FrLiS (Cmcm)

FrLiS was modelled from FrCuS (Cmcm; itself a constructed crystal) by replacing Cu by Li.

r2SCAN: meta-GGA DFT (our DFT code), gave the structure
HSE06: hybrid DFT (our DFT code), at the r2SCAN geometry
PBEsol: plane-wave DFT (our DFT code), relaxed for itself
PET-MAD-S 1.6+D3(BJ): machine-learned potential, relaxed for itself

Computing times, on virtual CPUs of a shared AMD EPYC server
Method | k-points | One run
r2SCAN (our DFT code) | 5×5×5 | 47 s on 1 CPU
PBEsol (our DFT code) | 5×5×5 | 29 s on 1 CPU
rMS-RPBEl (VASP) | 5×5×5 | not given
r2SCAN+rVV10 (our DFT code) | 5×5×5 | 18 s on 1 CPU
HSE06 (our DFT code) | 3×3×3 | 38 s on 1 CPU
DD-r2SCANH (VASP) | 3×3×3 | not given
PET-MAD-S 1.6+D3(BJ) | n/a | under 1 s on 1 CPU
One run is the wall time to compute the 6-atom cell from scratch, at fixed geometry with those k-points, plus any analysis of its bands, orbitals and charges, which differs between methods. One run of DD-r2SCANH (VASP) leaves out the run for its permittivity.

The formation energy's elemental references include the S8 molecule.

The crystal is orthorhombic, Cmcm (No. 63), with a = 5.281 Å, b = 15.627 Å, c = 5.336 Å. Its sites are S 4c (0, 0.1134, 1/4); Li 4a (0, 0, 0); Fr 4c (0, 0.3391, 1/4).

Property | Method and value
Band gap (eV) | r2SCAN gives 2.36, HSE06 gives 2.78, PBEsol gives 1.85
Formation energy (eV/atom) | r2SCAN gives −1.193, PBEsol gives −1.005, PET-MAD-S 1.6+D3(BJ) gives −1.190
Volume per atom (Å³) | r2SCAN gives 36.70, PBEsol gives 34.89, PET-MAD-S 1.6+D3(BJ) gives 34.86
Bulk modulus (GPa) | PBEsol gives 14
Harmonic-mean electron mass (m_e) | r2SCAN gives 0.322, PBEsol gives 0.295
Harmonic-mean hole mass (m_e) | r2SCAN gives 1.38, PBEsol gives 1.19
Long-wavelength refractive index | r2SCAN gives 1.78, PBEsol gives 1.90
Shear modulus (GPa) | PBEsol gives 5
Debye temperature from elasticity (K) | PBEsol gives 113

In r2SCAN the gap is direct; the valence edge is mainly S p; the conduction edge is mainly Fr s and Li s. The hybrid DD-r2SCANH in the program VASP disagrees on the band gap, giving 4.05 eV. rMS-RPBEl in the program VASP disagrees on the volume per atom, giving 40.00 Å³.

At 0 K, r2SCAN finds it unstable, with imaginary vibration at the zone centre (down to 43i cm⁻¹).